Relaxed structures: Pm-3m ZrRu(110) on P21/c CaTiSiO5(100)

8 cells of ZrRu(110) on 2 of CaTiSiO5(100), with [1-1-1] along [01-1]; the film is strained by +4.0% and −2.0% in the plane and +0.1% along its normal. The learned potential PET-MAD placed the film on the substrate, for up to three pairs of terminations. DFT then relaxed up to 6 Å on each side of the interface, with the rest of the substrate held and the rest of the film rigid, and the same atoms of each slab alone.

The interface (32 Ca, 160 O, 40 Ru, 32 Si, 32 Ti and 40 Zr atoms), relaxed in r2SCAN+rVV10:
336
Lattice="7.0119 8.7017 0 -7.0119 8.7017 0 0 0 48" pbc="T T F"
O 0.198 1.559 7.005
O 0.198 10.261 7.005
O -3.304 11.492 7.004
O 3.708 11.492 7.004
O -1.139 4.604 7.441
O -4.646 8.45 7.443
O 2.366 8.45 7.443
O -1.139 13.306 7.441
O 1.165 5.968 7.545
O -2.34 7.085 7.545
O 4.672 7.085 7.545
O 1.165 14.67 7.545
Ca 1.313 3.523 7.719
Ca -2.191 9.53 7.719
Ca 4.821 9.53 7.719
Ca 1.313 12.224 7.719
Si -2.477 3.767 7.954
Si -5.985 9.286 7.955
Si 1.027 9.286 7.955
Si -2.477 12.469 7.954
Ti -0.682 6.336 8.057
Ti -4.188 6.716 8.056
Ti 2.823 6.716 8.056
Ti -0.683 15.038 8.057
O -3.562 4.867 8.553
O 3.45 4.867 8.553
O -0.057 8.186 8.557
O -0.057 16.888 8.557
O -1.837 2.78 9.115
O -5.344 10.277 9.113
O 1.668 10.277 9.113
O -1.836 11.482 9.115
O -0.875 5.946 9.851
O -4.38 7.106 9.851
O 2.632 7.106 9.851
O -0.875 14.647 9.851
O 0.981 4.038 10.274
O -2.525 9.015 10.276
O 4.487 9.015 10.276
O 0.981 12.74 10.274
Ti 1.521 2.189 10.902
Ti -1.985 10.863 10.903
Ti 1.521 10.89 10.902
Ti 5.027 10.863 10.903
O -0.251 1.561 10.988
Si -0.211 4.906 10.962
Ca -3.73 5.022 10.955
Ca 3.282 5.022 10.955
Ca -0.226 8.029 10.954
Si -3.717 8.146 10.962
Si 3.295 8.146 10.962
O -0.251 10.263 10.988
O -3.757 11.491 10.986
O 3.255 11.491 10.986
Si -0.211 13.608 10.962
Ca -0.226 16.731 10.954
O -1.432 4.024 11.565
O -4.938 9.028 11.562
O 2.074 9.028 11.562
O -1.432 12.726 11.565
O 0.412 5.953 12.04
O -3.094 7.1 12.04
O 3.918 7.1 12.04
O 0.412 14.655 12.04
O 1.289 2.749 12.83
O -2.217 10.304 12.83
O 4.795 10.304 12.83
O 1.289 11.45 12.83
O 3.149 4.681 13.316
O -0.357 8.371 13.316
O 6.655 8.371 13.316
O 3.149 13.383 13.316
Ca -1.541 3.647 13.931
Si 1.949 3.756 13.936
O -1.553 5.907 13.928
Ti -3.301 6.522 13.931
Ti 0.205 6.531 13.931
Ti 3.711 6.522 13.931
O -5.059 7.146 13.928
O 1.953 7.146 13.928
Si -1.557 9.296 13.936
Si 5.455 9.296 13.936
Ca -5.047 9.405 13.931
Ca 1.965 9.405 13.931
Ca -1.541 12.349 13.931
Si 1.949 12.458 13.936
O -1.553 14.609 13.928
Ti 0.205 15.233 13.931
O 0.751 4.685 14.554
O -2.755 8.368 14.554
O 4.257 8.368 14.554
O 0.751 13.386 14.554
O -0.903 1.603 15.044
O -0.903 10.305 15.044
O -4.409 11.45 15.044
O 2.603 11.45 15.044
O -3.523 5.954 15.82
O 3.489 5.954 15.82
O -0.017 7.099 15.82
O -0.017 15.801 15.82
O -1.671 4.017 16.31
O -5.177 9.036 16.31
O 1.835 9.036 16.31
O -1.671 12.719 16.31
Ti -1.125 2.171 16.932
O 0.633 2.795 16.936
Si -2.869 4.946 16.928
Ca 0.621 5.055 16.933
Ca -2.885 7.998 16.933
Ca 4.127 7.998 16.933
Si -6.375 8.107 16.928
Si 0.637 8.107 16.928
O -2.873 10.258 16.936
O 4.139 10.258 16.936
Ti -4.631 10.882 16.932
Ti -1.125 10.872 16.932
Ti 2.381 10.882 16.932
O 0.633 11.496 16.936
Si -2.869 13.647 16.928
Ca 0.621 13.756 16.933
O 2.943 4.02 17.548
O -0.563 9.032 17.548
O 6.449 9.032 17.548
O 2.943 12.722 17.548
O -2.209 5.953 18.034
O -5.715 7.1 18.034
O 1.297 7.1 18.034
O -2.209 14.655 18.034
O -1.331 2.749 18.824
O -4.838 10.304 18.824
O 2.174 10.304 18.824
O -1.331 11.45 18.824
O 0.528 4.681 19.31
O -2.978 8.371 19.31
O 4.034 8.371 19.31
O 0.528 13.383 19.31
Ca 2.85 3.647 19.925
Si -0.671 3.756 19.93
O -4.174 5.907 19.922
O 2.838 5.907 19.922
Ti -2.416 6.531 19.925
Ti 1.09 6.522 19.925
Ti 4.596 6.531 19.925
O -0.668 7.146 19.922
Si -4.177 9.296 19.93
Si 2.835 9.296 19.93
Ca -0.656 9.406 19.925
Ca 6.356 9.405 19.925
Ca 2.851 12.349 19.925
Si -0.671 12.458 19.93
Ti 1.09 15.223 19.925
O -0.668 15.847 19.922
O -1.87 4.685 20.548
O -5.376 8.368 20.548
O 1.636 8.368 20.548
O -1.87 13.386 20.548
O -0.018 2.748 21.038
O -3.523 10.305 21.038
O 3.488 10.305 21.038
O -0.018 11.45 21.038
O 0.868 5.954 21.814
O -2.638 7.099 21.814
O 4.374 7.099 21.814
O 0.868 14.655 21.814
O 2.72 4.017 22.304
O -0.786 9.036 22.304
O 6.226 9.036 22.304
O 2.72 12.719 22.304
Ti -0.24 2.18 22.926
O -1.987 2.795 22.93
Si 1.522 4.946 22.922
Ca -2 5.055 22.927
Ca -5.506 7.998 22.927
Ca 1.506 7.998 22.927
Si -1.984 8.107 22.922
Si 5.028 8.107 22.922
O -5.493 10.258 22.93
O 1.519 10.258 22.93
Ti -3.745 10.872 22.926
Ti -0.239 10.882 22.926
Ti 3.266 10.872 22.926
O -1.987 11.496 22.93
Si 1.522 13.647 22.922
Ca -2 13.756 22.927
O 0.322 4.02 23.542
O -3.184 9.032 23.542
O 3.828 9.032 23.542
O 0.322 12.722 23.542
O 2.182 5.953 24.028
O -1.324 7.1 24.028
O 5.688 7.1 24.028
O 2.182 14.655 24.028
O -0.422 1.656 24.824
O -0.485 10.301 24.837
O -3.887 11.399 24.861
O 3.036 11.46 24.87
O -5.636 8.382 25.265
O 1.389 8.372 25.33
O -2.082 13.378 25.288
O -2.13 4.663 25.385
Si 0.2 0.627 25.93
O 0.214 5.867 25.878
Ti -1.535 6.481 25.937
Ti 1.954 6.503 25.872
Ti -5.068 6.596 25.89
O 3.691 7.155 25.855
Si 0.176 9.285 25.922
Ca -3.178 9.428 25.91
Ca 3.68 9.396 25.946
Si -3.248 12.437 25.942
Ca 0.236 12.388 25.874
Ti -1.575 15.249 25.863
Ca 0.262 3.584 26.003
O -3.293 7.148 26.007
Si 3.654 12.471 25.998
O 0.203 14.644 25.985
O 5.941 8.404 26.437
O 2.511 4.638 26.499
O -0.996 8.384 26.605
O 2.471 13.418 26.622
O 0.811 10.322 27.033
O 0.736 1.505 27.163
O 4.211 11.447 27.164
O -2.614 11.551 27.158
O -1.846 14.737 27.749
O -1.595 5.958 27.829
O 1.826 6.953 27.787
O -5.372 7.334 27.777
O -3.349 9.271 28.241
O -0.005 12.669 28.23
O 0.124 3.901 28.414
O 3.342 9.063 28.427
Ca 2.509 4.947 28.742
Ca 6.364 8.06 28.655
Si -4.548 8.312 28.8
Si -1.122 13.729 28.782
Si 2.19 8.029 28.921
Ti 0.646 10.841 28.857
Si -0.978 4.973 28.973
Ca -1.369 7.947 28.968
Ti 4.014 10.869 29.026
Ca 2.185 13.922 28.996
Ti -2.771 11.018 29.165
O 0.851 8.884 29.384
O 2.233 11.523 29.434
Ti 0.492 2.285 29.531
O -2.333 4.173 29.52
O 5.675 10.102 29.486
O -4.554 11.394 29.507
O -2.349 12.958 29.544
O -3.695 7.221 29.672
O -5.713 9.068 29.683
O -0.27 14.729 29.747
O -0.936 10.675 29.896
O -0.139 5.993 29.957
O 2.398 7.091 30.275
Zr 5.325 9.736 31.626
Zr -2.565 4.258 31.666
Zr 1.58 5.512 31.69
Zr -3.476 7.511 31.717
Zr 0.935 8.713 31.666
Ru -1.902 9.852 31.719
Ru 2.676 10.892 31.695
Zr -4.426 10.983 31.69
Zr -0.79 15.231 31.727
Zr -0.025 11.927 31.777
Ru -2.731 13.036 31.841
Ru 0.056 3.178 31.892
Ru -1.004 6.455 31.942
Ru 3.742 7.581 31.903
Ru -6.21 8.668 31.901
Ru 1.837 13.97 32.108
Zr 0.461 1.59 34.047
Zr 3.949 5.971 34.018
Ru 1.306 7.073 33.991
Zr -1.317 8.178 34.022
Zr 3.117 9.202 33.984
Ru 0.444 10.305 33.957
Zr -2.214 11.423 34.022
Ru 2.187 3.838 34.078
Zr -0.452 4.885 34.083
Ru -3.025 5.982 34.121
Zr -5.663 7.043 34.067
Ru 5.743 8.137 34.103
Ru -3.911 9.232 34.055
Ru 4.835 11.381 34.056
Zr 2.241 12.454 34.061
Ru -0.451 13.549 34.055
Ru 0.016 3.242 36.339
Zr -2.613 4.33 36.339
Zr 1.769 5.418 36.339
Ru -0.86 6.505 36.339
Zr -3.49 7.593 36.339
Ru 3.522 7.593 36.339
Ru -6.119 8.681 36.339
Zr 0.893 8.681 36.339
Ru -1.737 9.768 36.339
Zr 5.275 9.768 36.339
Zr -4.366 10.856 36.339
Ru 2.646 10.856 36.339
Zr 0.016 11.944 36.339
Ru -2.613 13.031 36.339
Ru 1.769 14.119 36.339
Zr -0.86 15.207 36.339
Zr 0.455 1.609 38.674
Ru 2.206 3.784 38.65
Zr -0.421 4.872 38.674
Ru -3.053 5.959 38.65
Zr 3.961 5.96 38.674
Zr -5.68 7.048 38.674
Ru 1.329 7.047 38.65
Zr -1.298 8.136 38.674
Ru 5.712 8.135 38.65
Ru -3.93 9.222 38.65
Zr 3.084 9.223 38.674
Ru 0.453 10.31 38.65
Zr -2.174 11.399 38.674
Ru 4.835 11.398 38.65
Zr 2.208 12.486 38.674
Ru -0.424 13.573 38.65
Ru 0.013 3.239 40.748
Ru -0.864 6.502 40.748
Ru 3.518 7.59 40.748
Ru -6.123 8.678 40.748
Ru -1.74 9.765 40.748
Ru 2.642 10.853 40.748
Ru -2.617 13.028 40.748
Ru 1.766 14.116 40.748
Zr -2.614 4.328 40.989
Zr 1.768 5.416 40.989
Zr -3.491 7.591 40.989
Zr 0.892 8.679 40.989
Zr 5.274 9.767 40.989
Zr -4.367 10.854 40.989
Zr 0.015 11.942 40.989
Zr -0.861 15.205 40.989

The strained slab of Pm-3m ZrRu(110) alone (40 Ru and 40 Zr atoms), relaxed in r2SCAN+rVV10:
80
Lattice="7.0119 8.7017 0 -7.0119 8.7017 0 0 0 22.4" pbc="T T F"
Zr 2.161 3.319 6.573
Zr -3.098 5.494 6.573
Zr 1.285 6.582 6.573
Zr 5.667 7.67 6.573
Zr -3.974 8.758 6.573
Zr 0.408 9.845 6.573
Zr 4.791 10.933 6.573
Zr -0.468 13.108 6.573
Ru 0.407 1.143 6.827
Ru -0.469 4.406 6.827
Ru 3.913 5.494 6.827
Ru -1.346 7.67 6.827
Ru 3.037 8.757 6.827
Ru -2.222 10.933 6.827
Ru 2.16 12.02 6.827
Ru 1.284 15.284 6.827
Zr -0.03 2.775 8.891
Ru -2.66 3.863 8.921
Ru 1.723 4.95 8.921
Zr -0.906 6.038 8.891
Ru -3.536 7.126 8.921
Zr 3.476 7.125 8.891
Zr -6.165 8.213 8.891
Ru 0.846 8.213 8.921
Zr -1.783 9.301 8.891
Ru 5.229 9.301 8.921
Ru -4.413 10.389 8.921
Zr 2.6 10.389 8.891
Ru -0.03 11.477 8.921
Zr -2.659 12.564 8.891
Zr 1.723 13.652 8.891
Ru -0.907 14.74 8.921
Ru 0.409 1.144 11.199
Zr 2.162 3.32 11.199
Ru -0.468 4.407 11.199
Zr -3.097 5.495 11.199
Ru 3.915 5.495 11.199
Zr 1.285 6.583 11.199
Ru -1.344 7.67 11.199
Zr 5.668 7.67 11.199
Zr -3.974 8.758 11.199
Ru 3.038 8.758 11.199
Zr 0.409 9.846 11.199
Ru -2.221 10.934 11.199
Zr 4.791 10.934 11.199
Ru 2.162 12.021 11.199
Zr -0.468 13.109 11.199
Ru 1.285 15.284 11.199
Zr -0.029 2.775 13.533
Ru -2.661 3.861 13.51
Ru 1.722 4.949 13.51
Zr -0.905 6.038 13.533
Ru -3.537 7.124 13.51
Zr 3.477 7.125 13.533
Zr -6.164 8.213 13.533
Ru 0.845 8.212 13.51
Zr -1.782 9.301 13.533
Ru 5.228 9.3 13.51
Ru -4.414 10.388 13.51
Zr 2.6 10.389 13.533
Ru -0.031 11.475 13.51
Zr -2.658 12.564 13.533
Zr 1.724 13.652 13.533
Ru -0.908 14.738 13.51
Ru 0.405 1.141 15.608
Ru -0.471 4.404 15.608
Ru 3.911 5.492 15.608
Ru -1.348 7.667 15.608
Ru 3.034 8.755 15.608
Ru -2.224 10.93 15.608
Ru 2.158 12.018 15.608
Ru 1.281 15.281 15.608
Zr 2.161 3.318 15.848
Zr -3.098 5.493 15.848
Zr 1.284 6.581 15.848
Zr 5.667 7.669 15.848
Zr -3.975 8.757 15.848
Zr 0.408 9.844 15.848
Zr 4.79 10.932 15.848
Zr -0.469 13.107 15.848

The interface (32 Ca, 160 O, 40 Ru, 32 Si, 32 Ti and 40 Zr atoms), relaxed in r2SCAN+rVV10:
336
Lattice="7.0119 8.7017 0 -7.0119 8.7017 0 0 0 48" pbc="T T F"
O -1.109 5.907 7.005
O -4.609 7.143 7.002
O 2.403 7.143 7.002
O -1.109 14.609 7.005
O 1.061 4.1 7.445
O -2.443 8.953 7.444
O 4.569 8.953 7.444
O 1.061 12.802 7.445
O -0.142 1.618 7.549
O -0.142 10.32 7.549
O -3.648 11.435 7.549
O 3.364 11.435 7.549
Ca -3.507 5.179 7.72
Ca 3.505 5.179 7.72
Ca -0.004 7.874 7.721
Ca -0.004 16.576 7.721
Si -0.28 4.934 7.955
Si -3.784 8.118 7.954
Si 3.228 8.118 7.954
Si -0.28 13.636 7.955
Ti 1.514 2.365 8.061
Ti -1.991 10.688 8.061
Ti 5.02 10.688 8.061
Ti 1.514 11.066 8.061
O -1.361 3.833 8.558
O -4.866 9.22 8.554
O 2.146 9.22 8.554
O -1.361 12.535 8.558
O 0.361 5.928 9.112
O -3.143 7.129 9.114
O 3.869 7.129 9.114
O 0.361 14.629 9.112
O 1.324 2.753 9.856
O -2.183 10.298 9.856
O 4.829 10.298 9.856
O 1.324 11.455 9.856
O 3.18 4.66 10.28
O -0.327 8.393 10.279
O 6.685 8.393 10.279
O 3.18 13.362 10.28
Ti -3.286 6.509 10.903
Ti 0.22 6.543 10.902
Ti 3.726 6.509 10.903
Ti 0.22 15.245 10.902
Ca -1.528 3.678 10.955
Si 1.986 3.796 10.968
O -1.558 5.911 10.985
O -5.064 7.141 10.983
O 1.948 7.141 10.983
Si -1.521 9.257 10.969
Si 5.491 9.257 10.969
Ca -5.032 9.372 10.956
Ca 1.98 9.372 10.956
Ca -1.528 12.38 10.955
Si 1.986 12.497 10.968
O -1.558 14.613 10.985
O 0.764 4.678 11.566
O -2.742 8.374 11.569
O 4.27 8.374 11.569
O 0.764 13.38 11.566
O -0.903 1.603 12.049
O -0.903 10.305 12.049
O -4.409 11.45 12.049
O 2.603 11.45 12.049
O -3.523 5.954 12.825
O 3.489 5.954 12.825
O -0.017 7.099 12.825
O -0.017 15.801 12.825
O -1.671 4.017 13.315
O -5.177 9.036 13.315
O 1.835 9.036 13.315
O -1.671 12.719 13.315
Ti -1.125 2.171 13.938
O 0.633 2.795 13.941
Si -2.869 4.946 13.933
Ca 0.621 5.055 13.938
Ca -2.885 7.998 13.938
Ca 4.127 7.998 13.938
Si -6.375 8.107 13.933
Si 0.637 8.107 13.933
O -2.873 10.258 13.941
O 4.139 10.258 13.941
Ti -4.631 10.882 13.938
Ti -1.125 10.872 13.938
Ti 2.381 10.882 13.938
O 0.633 11.496 13.941
Si -2.869 13.647 13.933
Ca 0.621 13.756 13.938
O 2.943 4.02 14.553
O -0.563 9.032 14.553
O 6.449 9.032 14.553
O 2.943 12.722 14.553
O -2.209 5.953 15.039
O -5.715 7.1 15.039
O 1.297 7.1 15.039
O -2.209 14.655 15.039
O -1.331 2.749 15.829
O -4.838 10.304 15.829
O 2.174 10.304 15.829
O -1.331 11.45 15.829
O 0.528 4.681 16.315
O -2.978 8.371 16.315
O 4.034 8.371 16.315
O 0.528 13.383 16.315
Ca 2.85 3.647 16.93
Si -0.671 3.756 16.935
O -4.174 5.907 16.927
O 2.838 5.907 16.927
Ti -2.416 6.531 16.931
Ti 1.09 6.522 16.931
Ti 4.596 6.531 16.931
O -0.668 7.146 16.927
Si -4.177 9.296 16.935
Si 2.835 9.296 16.935
Ca -0.656 9.406 16.93
Ca 6.356 9.405 16.93
Ca 2.851 12.349 16.93
Si -0.671 12.458 16.935
Ti 1.09 15.223 16.931
O -0.668 15.847 16.927
O -1.87 4.685 17.553
O -5.376 8.368 17.553
O 1.636 8.368 17.553
O -1.87 13.386 17.553
O -0.018 2.748 18.043
O -3.523 10.305 18.043
O 3.488 10.305 18.043
O -0.018 11.45 18.043
O 0.868 5.954 18.819
O -2.638 7.099 18.819
O 4.374 7.099 18.819
O 0.868 14.655 18.819
O 2.72 4.017 19.309
O -0.786 9.036 19.309
O 6.226 9.036 19.309
O 2.72 12.719 19.309
Ti -0.24 2.18 19.932
O -1.987 2.795 19.935
Si 1.522 4.946 19.927
Ca -2 5.055 19.932
Ca -5.506 7.998 19.932
Ca 1.506 7.998 19.932
Si -1.984 8.107 19.927
Si 5.028 8.107 19.927
O -5.493 10.258 19.935
O 1.519 10.258 19.935
Ti -3.745 10.872 19.932
Ti -0.239 10.882 19.932
Ti 3.266 10.872 19.932
O -1.987 11.496 19.935
Si 1.522 13.647 19.927
Ca -2 13.756 19.932
O 0.322 4.02 20.547
O -3.184 9.032 20.547
O 3.828 9.032 20.547
O 0.322 12.722 20.547
O 2.182 5.953 21.033
O -1.324 7.1 21.033
O 5.688 7.1 21.033
O 2.182 14.655 21.033
O -0.446 1.602 21.823
O -0.446 10.304 21.823
O -3.952 11.45 21.823
O 3.06 11.45 21.823
O -2.092 4.681 22.309
O -5.598 8.371 22.309
O 1.414 8.371 22.309
O -2.092 13.383 22.309
Si 0.214 0.595 22.929
Ca 0.23 3.647 22.924
O 0.217 5.907 22.922
Ti -5.037 6.531 22.925
Ti -1.531 6.522 22.925
Ti 1.975 6.531 22.925
O -3.289 7.146 22.922
O 3.723 7.146 22.922
Si 0.214 9.296 22.929
Ca -3.276 9.405 22.924
Ca 3.736 9.405 22.924
Ca 0.23 12.349 22.924
Si -3.292 12.458 22.929
Si 3.72 12.458 22.929
O 0.217 14.609 22.922
Ti -1.531 15.223 22.925
O 2.521 4.685 23.547
O -0.985 8.368 23.547
O 6.027 8.368 23.547
O 2.521 13.386 23.547
O 0.868 1.603 24.037
O 0.868 10.305 24.037
O -2.638 11.45 24.037
O 4.374 11.45 24.037
O -1.728 6.005 24.823
O -1.791 14.65 24.835
O 1.819 7.049 24.86
O -5.282 7.108 24.869
O 0.066 4.029 25.266
O 3.621 9.028 25.289
O 0.078 12.72 25.331
O -3.439 9.014 25.386
Ti 0.628 2.243 25.896
Si -1.109 4.976 25.93
Ca 2.522 5.079 25.914
Ca 5.935 8.034 25.877
Si 2.456 8.086 25.943
O -1.098 10.214 25.887
Ti -2.851 10.831 25.942
Ti 0.639 10.852 25.879
Ti 4.121 10.898 25.869
O 2.379 11.509 25.861
Si -1.134 13.633 25.922
O -1.109 1.587 25.994
Ca -1.049 7.932 26.005
Si -4.666 8.118 26.001
O -4.604 11.501 26.015
Ca 2.37 13.75 25.952
O -2.381 4.053 26.44
O 1.204 8.987 26.502
O -5.851 9.065 26.624
O -2.306 12.735 26.608
O -0.498 14.671 27.034
O -0.572 5.854 27.165
O -4.113 7.096 27.17
O 3.091 7.197 27.158
O 0.331 2.979 27.78
O -2.907 10.306 27.831
O 3.855 10.382 27.752
O 0.516 11.301 27.792
O 2.354 4.916 28.243
O 5.697 8.316 28.232
O -1.187 8.248 28.415
O 2.033 13.41 28.431
Ca -1.958 3.706 28.659
Ca 1.199 9.292 28.749
Si 1.156 3.957 28.804
Si 4.58 9.375 28.787
Si 0.882 12.376 28.927
Ti -0.667 15.188 28.855
Ti -4.309 6.515 29.036
Si -2.288 9.321 28.976
Ca -6.13 9.566 28.999
Ca -2.676 12.295 28.972
Ti 2.934 6.662 29.167
O -0.457 13.232 29.388
O 0.917 15.867 29.442
O -2.645 5.748 29.489
Ti -0.816 6.63 29.528
O 1.149 7.038 29.509
O -3.645 8.522 29.522
O 3.355 8.602 29.547
O 2.01 2.866 29.675
O -0.011 4.712 29.685
O 5.432 10.377 29.75
O 4.766 6.317 29.896
O -1.449 10.342 29.958
O 1.091 11.436 30.278
Zr -2.992 5.384 31.629
Zr 2.226 3.158 31.72
Ru 3.801 5.497 31.722
Zr 1.276 6.631 31.692
Zr -3.87 8.605 31.67
Zr 0.27 9.862 31.696
Zr 4.913 10.877 31.73
Zr -0.374 13.062 31.671
Ru 1.377 15.239 31.693
Zr 5.679 7.578 31.783
Ru 2.978 8.681 31.845
Ru -0.504 4.315 31.904
Ru -1.25 7.531 31.896
Ru -2.31 10.805 31.946
Ru 2.433 11.93 31.907
Ru 0.529 0.912 32.112
Zr -0.846 5.939 34.049
Zr 3.488 7.069 34.026
Zr 2.641 10.319 34.022
Ru -0.002 11.422 33.997
Zr -2.626 12.528 34.025
Zr 1.811 13.548 33.987
Ru -0.864 14.654 33.959
Zr 0.041 2.689 34.071
Ru -2.576 3.783 34.106
Ru 1.793 4.879 34.059
Ru -3.484 7.027 34.06
Zr -6.078 8.1 34.065
Ru 0.879 8.187 34.083
Zr -1.76 9.234 34.089
Ru 5.253 9.194 34.058
Ru -4.332 10.331 34.126
Ru 0.461 1.065 36.343
Zr 2.214 3.24 36.343
Ru -0.415 4.328 36.343
Zr -3.045 5.416 36.343
Ru 3.967 5.416 36.343
Zr 1.338 6.504 36.343
Ru -1.292 7.591 36.343
Zr 5.72 7.591 36.343
Zr -3.921 8.679 36.343
Ru 3.091 8.679 36.343
Zr 0.461 9.767 36.343
Ru -2.168 10.854 36.343
Zr 4.843 10.854 36.343
Ru 2.214 11.942 36.343
Zr -0.415 13.03 36.343
Ru 1.338 15.205 36.343
Zr 0.023 2.695 38.678
Ru -2.608 3.782 38.654
Ru 1.774 4.87 38.654
Zr -0.853 5.958 38.678
Ru -3.485 7.045 38.654
Zr 3.529 7.046 38.678
Zr -6.112 8.134 38.678
Ru 0.897 8.133 38.654
Zr -1.73 9.222 38.678
Ru 5.28 9.221 38.654
Ru -4.361 10.309 38.654
Zr 2.653 10.309 38.678
Ru 0.021 11.396 38.654
Zr -2.606 12.485 38.678
Zr 1.776 13.572 38.678
Ru -0.856 14.659 38.654
Ru 0.457 1.062 40.752
Ru -0.419 4.325 40.752
Ru 3.963 5.413 40.752
Ru -1.296 7.588 40.752
Ru 3.087 8.676 40.752
Ru -2.172 10.851 40.752
Ru 2.21 11.939 40.752
Ru 1.334 15.202 40.752
Zr 2.213 3.239 40.993
Zr -3.046 5.414 40.993
Zr 1.336 6.502 40.993
Zr 5.719 7.59 40.993
Zr -3.923 8.677 40.993
Zr 0.46 9.765 40.993
Zr 4.842 10.853 40.993
Zr -0.417 13.028 40.993
